Relaxed structures from a DFT study of the reaction SiCl4(g) + H* → SiCl3* + HCl(g) (exchange with a surface group; the two bonds swap partners) at a surface Ge atom next to Si on H-covered Si(001)-2×1

They can include metastable forms and reference structures, such as a clean host or a free molecule. Learned potentials proposed many of the starting structures, and made any amorphous part.

A slab (Cl4GeH48Si112), relaxed in r2SCAN+rVV10 with the first 64 atoms held:
165
Lattice="15.3748 0 0 0 15.3748 0 0 0 27.5" pbc="T T F"
H 1.922 0.789 6
H 5.766 0.789 6
H 9.609 0.789 6
H 13.453 0.789 6
H 1.922 3.055 6
H 5.766 3.055 6
H 9.609 3.055 6
H 13.453 3.055 6
H 1.922 4.633 6
H 5.766 4.633 6
H 9.609 4.633 6
H 13.453 4.633 6
H 1.922 6.899 6
H 5.766 6.899 6
H 9.609 6.899 6
H 13.453 6.899 6
H 1.922 8.476 6
H 5.766 8.476 6
H 9.609 8.476 6
H 13.453 8.476 6
H 1.922 10.742 6
H 5.766 10.742 6
H 9.609 10.742 6
H 13.453 10.742 6
H 1.922 12.32 6
H 5.766 12.32 6
H 9.609 12.32 6
H 13.453 12.32 6
H 1.922 14.586 6
H 5.766 14.586 6
H 9.609 14.586 6
H 13.453 14.586 6
Si 1.922 1.922 6.968
Si 5.766 1.922 6.968
Si 9.609 1.922 6.968
Si 13.453 1.922 6.968
Si 1.922 5.766 6.968
Si 5.766 5.766 6.968
Si 9.609 5.766 6.968
Si 13.453 5.766 6.968
Si 1.922 9.609 6.968
Si 5.766 9.609 6.968
Si 9.609 9.609 6.968
Si 13.453 9.609 6.968
Si 1.922 13.453 6.968
Si 5.766 13.453 6.968
Si 9.609 13.453 6.968
Si 13.453 13.453 6.968
Si 0 1.922 8.327
Si 3.844 1.922 8.327
Si 7.687 1.922 8.327
Si 11.531 1.922 8.327
Si 0 5.766 8.327
Si 3.844 5.766 8.327
Si 7.687 5.766 8.327
Si 11.531 5.766 8.327
Si 0 9.609 8.327
Si 3.844 9.609 8.327
Si 7.687 9.609 8.327
Si 11.531 9.609 8.327
Si 0 13.453 8.327
Si 3.844 13.453 8.327
Si 7.687 13.453 8.327
Si 11.531 13.453 8.327
Si 3.877 0 9.684
Si 7.654 0 9.684
Si 11.564 0 9.683
Si 15.342 0 9.683
Si 3.878 3.844 9.684
Si 7.654 3.844 9.686
Si 11.563 3.842 9.681
Si 15.344 3.843 9.682
Si 3.878 7.687 9.687
Si 7.653 7.687 9.687
Si 11.56 7.687 9.686
Si 15.343 7.687 9.684
Si 3.878 11.531 9.684
Si 7.654 11.531 9.686
Si 11.563 11.532 9.681
Si 15.344 11.532 9.682
Si 1.922 0 10.957
Si 9.61 0 10.956
Si 1.923 3.843 10.957
Si 9.61 3.844 10.958
Si 1.923 7.687 10.961
Si 9.605 7.687 10.965
Si 1.923 11.531 10.957
Si 9.61 11.531 10.958
Si 5.765 0 11.126
Si 13.453 0 11.123
Si 5.765 3.846 11.13
Si 13.454 3.838 11.117
Si 5.766 7.687 11.134
Si 13.452 7.687 11.122
Si 5.765 11.529 11.13
Si 13.454 11.537 11.117
Si 1.921 1.922 12.273
Si 9.61 1.921 12.272
Si 1.923 5.763 12.276
Si 9.607 5.762 12.279
Si 1.923 9.611 12.275
Si 9.606 9.613 12.279
Si 1.921 13.453 12.273
Si 9.61 13.454 12.272
Si 5.765 1.922 12.529
Si 13.453 1.921 12.524
Si 5.763 5.766 12.539
Si 13.453 5.757 12.513
Si 5.763 9.609 12.539
Si 13.453 9.618 12.512
Si 5.765 13.453 12.529
Si 13.453 13.454 12.524
Si 0.108 1.921 13.765
Si 3.732 1.922 13.768
Si 7.798 1.917 13.766
Si 11.423 1.921 13.765
Si 7.796 5.743 13.775
Si 0.101 5.759 13.756
Si 3.729 5.766 13.78
Si 11.432 5.757 13.758
Si 0.101 9.616 13.756
Si 3.729 9.609 13.78
Si 7.796 9.631 13.776
Si 11.432 9.618 13.759
Si 0.108 13.454 13.765
Si 3.733 13.453 13.768
Si 7.798 13.458 13.766
Si 11.423 13.454 13.765
Si 0.715 0 14.986
Si 3.124 0 14.987
Si 8.408 0 14.987
Si 10.816 0 14.986
Si 0.71 3.843 14.985
Si 3.118 3.84 14.991
Si 8.41 3.829 14.993
Si 10.818 3.841 14.987
Si 0.685 7.687 14.968
Si 3.086 7.688 14.984
Ge 8.44 7.687 15.015
Si 10.877 7.687 14.975
Si 0.71 11.531 14.985
Si 3.118 11.535 14.991
Si 8.41 11.546 14.993
Si 10.819 11.534 14.987
H 0.179 0 16.379
H 3.658 0 16.381
H 7.872 0 16.38
H 11.353 0 16.379
H 0.172 3.844 16.377
H 3.647 3.828 16.387
H 7.88 3.821 16.389
H 11.358 3.841 16.379
H 0.152 7.687 16.363
H 3.553 7.688 16.396
H 11.417 7.688 16.367
H 0.171 11.53 16.377
H 3.646 11.547 16.387
H 11.358 11.534 16.379
H 7.88 11.554 16.389
H 7.961 7.686 16.468
Cl 5.726 6.022 17.587
Cl 5.729 9.358 17.577
Si 5.89 7.694 18.72
Cl 7.688 7.695 19.644
Cl 4.41 7.7 20.098

A slab (Cl4GeH48Si112), relaxed in r2SCAN+rVV10 with the first 64 atoms held:
165
Lattice="15.3748 0 0 0 15.3748 0 0 0 27.5" pbc="T T F"
H 1.922 0.789 6
H 5.766 0.789 6
H 9.609 0.789 6
H 13.453 0.789 6
H 1.922 3.055 6
H 5.766 3.055 6
H 9.609 3.055 6
H 13.453 3.055 6
H 1.922 4.633 6
H 5.766 4.633 6
H 9.609 4.633 6
H 13.453 4.633 6
H 1.922 6.899 6
H 5.766 6.899 6
H 9.609 6.899 6
H 13.453 6.899 6
H 1.922 8.476 6
H 5.766 8.476 6
H 9.609 8.476 6
H 13.453 8.476 6
H 1.922 10.742 6
H 5.766 10.742 6
H 9.609 10.742 6
H 13.453 10.742 6
H 1.922 12.32 6
H 5.766 12.32 6
H 9.609 12.32 6
H 13.453 12.32 6
H 1.922 14.586 6
H 5.766 14.586 6
H 9.609 14.586 6
H 13.453 14.586 6
Si 1.922 1.922 6.968
Si 5.766 1.922 6.968
Si 9.609 1.922 6.968
Si 13.453 1.922 6.968
Si 1.922 5.766 6.968
Si 5.766 5.766 6.968
Si 9.609 5.766 6.968
Si 13.453 5.766 6.968
Si 1.922 9.609 6.968
Si 5.766 9.609 6.968
Si 9.609 9.609 6.968
Si 13.453 9.609 6.968
Si 1.922 13.453 6.968
Si 5.766 13.453 6.968
Si 9.609 13.453 6.968
Si 13.453 13.453 6.968
Si 0 1.922 8.327
Si 3.844 1.922 8.327
Si 7.687 1.922 8.327
Si 11.531 1.922 8.327
Si 0 5.766 8.327
Si 3.844 5.766 8.327
Si 7.687 5.766 8.327
Si 11.531 5.766 8.327
Si 0 9.609 8.327
Si 3.844 9.609 8.327
Si 7.687 9.609 8.327
Si 11.531 9.609 8.327
Si 0 13.453 8.327
Si 3.844 13.453 8.327
Si 7.687 13.453 8.327
Si 11.531 13.453 8.327
Si 3.876 0 9.684
Si 7.654 0 9.684
Si 11.565 0 9.683
Si 15.342 0 9.684
Si 3.876 3.843 9.683
Si 7.656 3.844 9.684
Si 11.565 3.843 9.683
Si 15.342 3.844 9.684
Si 3.877 7.687 9.685
Si 7.655 7.687 9.685
Si 11.562 7.687 9.686
Si 15.341 7.687 9.685
Si 3.876 11.531 9.683
Si 7.655 11.531 9.684
Si 11.565 11.532 9.683
Si 15.342 11.531 9.684
Si 1.922 0 10.958
Si 9.61 0 10.957
Si 1.922 3.844 10.958
Si 9.612 3.843 10.958
Si 1.921 7.687 10.958
Si 9.607 7.687 10.962
Si 1.922 11.531 10.958
Si 9.611 11.532 10.957
Si 5.765 0 11.125
Si 13.453 0 11.126
Si 5.765 3.842 11.124
Si 13.454 3.843 11.125
Si 5.766 7.687 11.127
Si 13.451 7.687 11.127
Si 5.764 11.533 11.124
Si 13.454 11.532 11.125
Si 1.922 1.922 12.274
Si 9.61 1.921 12.272
Si 1.921 5.766 12.275
Si 9.609 5.763 12.277
Si 1.921 9.609 12.275
Si 9.608 9.613 12.274
Si 1.922 13.453 12.274
Si 9.61 13.454 12.273
Si 5.765 1.921 12.526
Si 13.453 1.922 12.528
Si 5.763 5.762 12.526
Si 13.452 5.764 12.528
Si 5.763 9.613 12.526
Si 13.453 9.611 12.527
Si 5.765 13.453 12.527
Si 13.453 13.453 12.528
Si 0.109 1.922 13.768
Si 3.734 1.922 13.768
Si 7.797 1.916 13.764
Si 11.421 1.922 13.768
Si 7.793 5.742 13.762
Si 0.109 5.765 13.768
Si 3.734 5.765 13.768
Si 11.423 5.764 13.772
Si 0.108 9.609 13.768
Si 3.734 9.61 13.768
Si 7.793 9.633 13.76
Si 11.422 9.612 13.767
Si 0.109 13.453 13.768
Si 3.734 13.453 13.768
Si 7.797 13.458 13.765
Si 11.421 13.453 13.767
Si 0.718 0 14.987
Si 3.126 0 14.987
Si 8.405 0 14.986
Si 10.813 0 14.987
Si 0.717 3.843 14.988
Si 3.126 3.843 14.988
Si 8.401 3.831 14.99
Si 10.81 3.841 14.991
Si 0.718 7.687 14.988
Si 3.127 7.688 14.987
Ge 8.399 7.688 15.014
Si 10.848 7.69 14.995
Si 0.717 11.531 14.988
Si 3.126 11.532 14.988
Si 8.403 11.542 14.989
Si 10.812 11.533 14.988
H 0.183 0 16.381
H 3.661 0.001 16.381
H 7.868 0.001 16.379
H 11.349 0.001 16.381
H 0.182 3.843 16.381
H 3.661 3.844 16.382
H 7.858 3.825 16.38
H 11.349 3.834 16.384
H 0.183 7.686 16.382
H 3.663 7.688 16.381
H 7.808 7.69 16.428
H 11.41 7.699 16.376
H 0.181 11.531 16.381
H 3.662 11.532 16.381
H 7.864 11.541 16.382
H 11.351 11.537 16.381
Cl 9.678 5.857 18.411
Cl 9.58 9.163 18.615
Cl 6.883 7.377 19.308
Si 8.902 7.434 19.419
Cl 9.474 7.332 21.354

A slab (Cl3GeH47Si112), relaxed in r2SCAN+rVV10 with the first 64 atoms held:
163
Lattice="15.3748 0 0 0 15.3748 0 0 0 27.5" pbc="T T F"
H 1.922 0.789 6
H 5.766 0.789 6
H 9.609 0.789 6
H 13.453 0.789 6
H 1.922 3.055 6
H 5.766 3.055 6
H 9.609 3.055 6
H 13.453 3.055 6
H 1.922 4.633 6
H 5.766 4.633 6
H 9.609 4.633 6
H 13.453 4.633 6
H 1.922 6.899 6
H 5.766 6.899 6
H 9.609 6.899 6
H 13.453 6.899 6
H 1.922 8.476 6
H 5.766 8.476 6
H 9.609 8.476 6
H 13.453 8.476 6
H 1.922 10.742 6
H 5.766 10.742 6
H 9.609 10.742 6
H 13.453 10.742 6
H 1.922 12.32 6
H 5.766 12.32 6
H 9.609 12.32 6
H 13.453 12.32 6
H 1.922 14.586 6
H 5.766 14.586 6
H 9.609 14.586 6
H 13.453 14.586 6
Si 1.922 1.922 6.968
Si 5.766 1.922 6.968
Si 9.609 1.922 6.968
Si 13.453 1.922 6.968
Si 1.922 5.766 6.968
Si 5.766 5.766 6.968
Si 9.609 5.766 6.968
Si 13.453 5.766 6.968
Si 1.922 9.609 6.968
Si 5.766 9.609 6.968
Si 9.609 9.609 6.968
Si 13.453 9.609 6.968
Si 1.922 13.453 6.968
Si 5.766 13.453 6.968
Si 9.609 13.453 6.968
Si 13.453 13.453 6.968
Si 0 1.922 8.327
Si 3.844 1.922 8.327
Si 7.687 1.922 8.327
Si 11.531 1.922 8.327
Si 0 5.766 8.327
Si 3.844 5.766 8.327
Si 7.687 5.766 8.327
Si 11.531 5.766 8.327
Si 0 9.609 8.327
Si 3.844 9.609 8.327
Si 7.687 9.609 8.327
Si 11.531 9.609 8.327
Si 0 13.453 8.327
Si 3.844 13.453 8.327
Si 7.687 13.453 8.327
Si 11.531 13.453 8.327
Si 3.877 0 9.683
Si 7.654 0 9.683
Si 11.568 0 9.681
Si 15.345 0 9.683
Si 3.875 3.843 9.683
Si 7.654 3.844 9.685
Si 11.564 3.843 9.683
Si 15.342 3.844 9.684
Si 3.876 7.687 9.686
Si 7.652 7.688 9.686
Si 11.561 7.687 9.686
Si 15.342 7.687 9.685
Si 3.875 11.531 9.683
Si 7.654 11.53 9.685
Si 11.566 11.532 9.681
Si 15.344 11.531 9.684
Si 1.923 -0.001 10.959
Si 9.613 0.001 10.951
Si 1.921 3.843 10.958
Si 9.61 3.844 10.958
Si 1.922 7.687 10.962
Si 9.605 7.688 10.962
Si 1.923 11.529 10.961
Si 9.613 11.534 10.954
Si 5.765 -0.001 11.125
Si 13.456 0.001 11.123
Si 5.763 3.842 11.125
Si 13.452 3.843 11.124
Si 5.765 7.688 11.132
Si 13.452 7.687 11.125
Si 5.763 11.532 11.126
Si 13.454 11.532 11.124
Si 1.923 1.921 12.275
Si 9.614 1.92 12.268
Si 1.919 5.763 12.275
Si 9.604 5.764 12.279
Si 1.925 9.608 12.28
Si 9.611 9.615 12.272
Si 1.924 13.452 12.275
Si 9.615 13.457 12.268
Si 5.764 1.92 12.527
Si 13.456 1.921 12.525
Si 5.753 5.762 12.53
Si 13.449 5.764 12.525
Si 5.754 9.613 12.533
Si 13.452 9.61 12.525
Si 5.765 13.453 12.528
Si 13.457 13.455 12.524
Si 0.11 1.921 13.767
Si 3.734 1.922 13.771
Si 7.8 1.914 13.756
Si 11.425 1.92 13.762
Si 7.784 5.729 13.764
Si 0.103 5.761 13.765
Si 3.726 5.764 13.776
Si 11.419 5.762 13.771
Si 0.105 9.61 13.766
Si 3.73 9.605 13.787
Si 11.423 9.614 13.769
Si 7.793 9.651 13.752
Si 0.111 13.453 13.767
Si 3.735 13.451 13.771
Si 7.802 13.462 13.757
Si 11.427 13.458 13.761
Si 0.718 -0.001 14.987
Si 3.126 -0.001 14.989
Si 8.408 0.001 14.983
Si 10.816 0.001 14.985
Si 0.714 3.842 14.989
Si 3.123 3.841 14.994
Si 8.41 3.819 14.99
Si 10.816 3.837 14.987
Si 0.701 7.685 14.982
Si 3.105 7.68 14.998
Ge 8.394 7.693 14.995
Si 10.847 7.689 14.999
Si 0.714 11.531 14.988
Si 3.122 11.532 14.995
Si 10.822 11.54 14.984
Si 8.418 11.556 14.987
H 0.18 -0.001 16.38
H 3.661 0 16.382
H 7.868 0.001 16.375
H 11.353 0.001 16.378
H 0.174 3.841 16.38
H 3.657 3.84 16.388
H 7.886 3.79 16.384
H 11.352 3.837 16.38
H 0.161 7.684 16.374
H 3.605 7.662 16.4
H 11.369 7.69 16.396
H 0.173 11.532 16.38
H 3.65 11.543 16.392
H 11.357 11.54 16.377
H 7.9 11.577 16.383
Si 7.347 7.792 17.121
Cl 6.012 9.354 17.19
Cl 6.263 6.095 17.515
Cl 8.69 8.061 18.64

A slab (Cl4GeH48Si112), relaxed in r2SCAN+rVV10 with the first 64 atoms held:
165
Lattice="15.3748 0 0 0 15.3748 0 0 0 27.5" pbc="T T F"
H 1.922 0.789 6
H 5.766 0.789 6
H 9.609 0.789 6
H 13.453 0.789 6
H 1.922 3.055 6
H 5.766 3.055 6
H 9.609 3.055 6
H 13.453 3.055 6
H 1.922 4.633 6
H 5.766 4.633 6
H 9.609 4.633 6
H 13.453 4.633 6
H 1.922 6.899 6
H 5.766 6.899 6
H 9.609 6.899 6
H 13.453 6.899 6
H 1.922 8.476 6
H 5.766 8.476 6
H 9.609 8.476 6
H 13.453 8.476 6
H 1.922 10.742 6
H 5.766 10.742 6
H 9.609 10.742 6
H 13.453 10.742 6
H 1.922 12.32 6
H 5.766 12.32 6
H 9.609 12.32 6
H 13.453 12.32 6
H 1.922 14.586 6
H 5.766 14.586 6
H 9.609 14.586 6
H 13.453 14.586 6
Si 1.922 1.922 6.968
Si 5.766 1.922 6.968
Si 9.609 1.922 6.968
Si 13.453 1.922 6.968
Si 1.922 5.766 6.968
Si 5.766 5.766 6.968
Si 9.609 5.766 6.968
Si 13.453 5.766 6.968
Si 1.922 9.609 6.968
Si 5.766 9.609 6.968
Si 9.609 9.609 6.968
Si 13.453 9.609 6.968
Si 1.922 13.453 6.968
Si 5.766 13.453 6.968
Si 9.609 13.453 6.968
Si 13.453 13.453 6.968
Si 0 1.922 8.327
Si 3.844 1.922 8.327
Si 7.687 1.922 8.327
Si 11.531 1.922 8.327
Si 0 5.766 8.327
Si 3.844 5.766 8.327
Si 7.687 5.766 8.327
Si 11.531 5.766 8.327
Si 0 9.609 8.327
Si 3.844 9.609 8.327
Si 7.687 9.609 8.327
Si 11.531 9.609 8.327
Si 0 13.453 8.327
Si 3.844 13.453 8.327
Si 7.687 13.453 8.327
Si 11.531 13.453 8.327
Si 3.876 0 9.684
Si 7.654 0 9.684
Si 11.564 0 9.683
Si 15.342 0 9.684
Si 3.877 3.843 9.684
Si 7.655 3.844 9.685
Si 11.563 3.843 9.682
Si 15.343 3.843 9.682
Si 3.878 7.687 9.686
Si 7.654 7.687 9.686
Si 11.561 7.687 9.686
Si 15.343 7.687 9.684
Si 3.877 11.531 9.684
Si 7.654 11.531 9.685
Si 11.563 11.532 9.682
Si 15.343 11.532 9.682
Si 1.922 0 10.958
Si 9.61 0 10.957
Si 1.922 3.843 10.957
Si 9.61 3.844 10.958
Si 1.923 7.687 10.96
Si 9.606 7.687 10.964
Si 1.922 11.532 10.957
Si 9.61 11.531 10.959
Si 5.765 0 11.126
Si 13.453 0 11.125
Si 5.765 3.844 11.127
Si 13.454 3.84 11.12
Si 5.766 7.687 11.131
Si 13.452 7.687 11.124
Si 5.765 11.53 11.127
Si 13.454 11.535 11.12
Si 1.921 1.922 12.274
Si 9.609 1.921 12.273
Si 1.922 5.763 12.274
Si 9.607 5.763 12.279
Si 1.922 9.612 12.273
Si 9.606 9.612 12.279
Si 1.921 13.453 12.274
Si 9.609 13.454 12.273
Si 5.764 1.921 12.528
Si 13.453 1.921 12.526
Si 5.764 5.764 12.533
Si 13.453 5.759 12.518
Si 5.764 9.61 12.533
Si 13.453 9.615 12.518
Si 5.764 13.453 12.528
Si 13.453 13.453 12.526
Si 0.108 1.921 13.766
Si 3.733 1.922 13.768
Si 7.797 1.917 13.766
Si 11.422 1.921 13.766
Si 7.795 5.745 13.772
Si 0.104 5.76 13.761
Si 3.732 5.763 13.772
Si 11.429 5.758 13.762
Si 0.104 9.614 13.76
Si 3.732 9.612 13.771
Si 7.794 9.63 13.773
Si 11.428 9.616 13.763
Si 0.108 13.453 13.766
Si 3.733 13.452 13.768
Si 7.797 13.458 13.766
Si 11.422 13.454 13.766
Si 0.716 0 14.986
Si 3.124 0 14.987
Si 8.406 0 14.987
Si 10.814 0 14.987
Si 0.713 3.843 14.987
Si 3.121 3.841 14.991
Si 8.406 3.83 14.991
Si 10.815 3.841 14.988
Si 0.699 7.687 14.974
Si 3.101 7.688 14.972
Ge 8.426 7.687 15.022
Si 10.867 7.687 14.982
Si 0.713 11.531 14.986
Si 3.121 11.533 14.991
Si 8.406 11.545 14.991
Si 10.815 11.534 14.988
H 0.18 0 16.38
H 3.66 0.001 16.381
H 7.869 -0.001 16.38
H 11.351 0 16.38
H 0.175 3.844 16.38
H 3.652 3.834 16.386
H 7.873 3.826 16.386
H 11.353 3.841 16.381
H 0.17 7.687 16.371
H 3.595 7.689 16.374
H 11.41 7.687 16.372
H 0.175 11.529 16.379
H 3.652 11.539 16.386
H 7.873 11.55 16.386
H 11.353 11.535 16.381
H 7.922 7.685 16.467
Cl 5.742 6.025 17.751
Cl 5.755 9.35 17.752
Si 5.374 7.689 18.846
Cl 3.438 7.697 19.43
Cl 6.568 7.682 20.477

A slab (Cl4GeH48Si112), relaxed in r2SCAN+rVV10 with the first 64 atoms held:
165
Lattice="15.3748 0 0 0 15.3748 0 0 0 27.5" pbc="T T F"
H 1.922 0.789 6
H 5.766 0.789 6
H 9.609 0.789 6
H 13.453 0.789 6
H 1.922 3.055 6
H 5.766 3.055 6
H 9.609 3.055 6
H 13.453 3.055 6
H 1.922 4.633 6
H 5.766 4.633 6
H 9.609 4.633 6
H 13.453 4.633 6
H 1.922 6.899 6
H 5.766 6.899 6
H 9.609 6.899 6
H 13.453 6.899 6
H 1.922 8.476 6
H 5.766 8.476 6
H 9.609 8.476 6
H 13.453 8.476 6
H 1.922 10.742 6
H 5.766 10.742 6
H 9.609 10.742 6
H 13.453 10.742 6
H 1.922 12.32 6
H 5.766 12.32 6
H 9.609 12.32 6
H 13.453 12.32 6
H 1.922 14.586 6
H 5.766 14.586 6
H 9.609 14.586 6
H 13.453 14.586 6
Si 1.922 1.922 6.968
Si 5.766 1.922 6.968
Si 9.609 1.922 6.968
Si 13.453 1.922 6.968
Si 1.922 5.766 6.968
Si 5.766 5.766 6.968
Si 9.609 5.766 6.968
Si 13.453 5.766 6.968
Si 1.922 9.609 6.968
Si 5.766 9.609 6.968
Si 9.609 9.609 6.968
Si 13.453 9.609 6.968
Si 1.922 13.453 6.968
Si 5.766 13.453 6.968
Si 9.609 13.453 6.968
Si 13.453 13.453 6.968
Si 0 1.922 8.327
Si 3.844 1.922 8.327
Si 7.687 1.922 8.327
Si 11.531 1.922 8.327
Si 0 5.766 8.327
Si 3.844 5.766 8.327
Si 7.687 5.766 8.327
Si 11.531 5.766 8.327
Si 0 9.609 8.327
Si 3.844 9.609 8.327
Si 7.687 9.609 8.327
Si 11.531 9.609 8.327
Si 0 13.453 8.327
Si 3.844 13.453 8.327
Si 7.687 13.453 8.327
Si 11.531 13.453 8.327
Si 3.876 0 9.683
Si 7.655 0 9.684
Si 11.565 0 9.683
Si 15.342 0 9.684
Si 3.875 3.843 9.683
Si 7.655 3.843 9.684
Si 11.565 3.843 9.683
Si 15.342 3.843 9.684
Si 3.876 7.687 9.685
Si 7.654 7.688 9.685
Si 11.562 7.687 9.686
Si 15.34 7.688 9.685
Si 3.876 11.531 9.683
Si 7.656 11.531 9.684
Si 11.565 11.531 9.683
Si 15.342 11.531 9.684
Si 1.922 0 10.958
Si 9.61 0 10.957
Si 1.922 3.844 10.958
Si 9.611 3.842 10.956
Si 1.921 7.687 10.959
Si 9.607 7.688 10.962
Si 1.922 11.531 10.958
Si 9.612 11.531 10.958
Si 5.765 0 11.125
Si 13.453 0 11.126
Si 5.764 3.841 11.123
Si 13.454 3.842 11.125
Si 5.766 7.688 11.127
Si 13.451 7.688 11.128
Si 5.764 11.533 11.123
Si 13.453 11.531 11.126
Si 1.922 1.922 12.274
Si 9.61 1.921 12.273
Si 1.921 5.765 12.275
Si 9.608 5.762 12.273
Si 1.921 9.609 12.275
Si 9.61 9.612 12.277
Si 1.922 13.453 12.274
Si 9.61 13.454 12.272
Si 5.765 1.921 12.527
Si 13.453 1.922 12.528
Si 5.761 5.762 12.524
Si 13.452 5.763 12.527
Si 5.763 9.613 12.526
Si 13.451 9.611 12.529
Si 5.765 13.454 12.526
Si 13.453 13.453 12.528
Si 0.11 1.921 13.767
Si 3.735 1.922 13.767
Si 7.797 1.917 13.766
Si 11.422 1.922 13.769
Si 7.792 5.741 13.757
Si 0.108 5.765 13.768
Si 3.733 5.765 13.768
Si 11.421 5.762 13.766
Si 0.109 9.61 13.769
Si 3.733 9.61 13.768
Si 7.793 9.633 13.761
Si 11.422 9.61 13.774
Si 0.109 13.453 13.768
Si 3.734 13.453 13.767
Si 7.797 13.458 13.763
Si 11.421 13.453 13.767
Si 0.718 0 14.987
Si 3.126 0 14.987
Si 8.405 -0.001 14.985
Si 10.813 -0.001 14.987
Si 0.718 3.843 14.988
Si 3.126 3.843 14.988
Si 8.401 3.833 14.988
Si 10.81 3.842 14.989
Si 0.718 7.687 14.988
Si 3.127 7.687 14.988
Ge 8.395 7.686 15.011
Si 10.845 7.682 14.995
Si 0.718 11.532 14.988
Si 3.126 11.532 14.988
Si 8.399 11.544 14.99
Si 10.809 11.535 14.991
H 0.183 0 16.381
H 3.662 0 16.381
H 0.182 3.842 16.381
H 3.662 3.843 16.381
H 7.861 3.837 16.38
H 11.346 3.843 16.384
H 0.182 7.687 16.382
H 3.666 7.688 16.382
H 7.8 7.682 16.424
H 11.407 7.67 16.376
H 0.182 11.532 16.381
H 3.662 11.532 16.382
H 7.854 11.549 16.379
H 11.35 11.547 16.383
H 7.867 15.373 16.378
H 11.348 15.373 16.381
Cl 9.727 9.547 18.328
Cl 9.524 6.255 18.676
Cl 6.886 8.156 19.295
Si 8.902 8.04 19.401
Cl 9.481 8.207 21.33
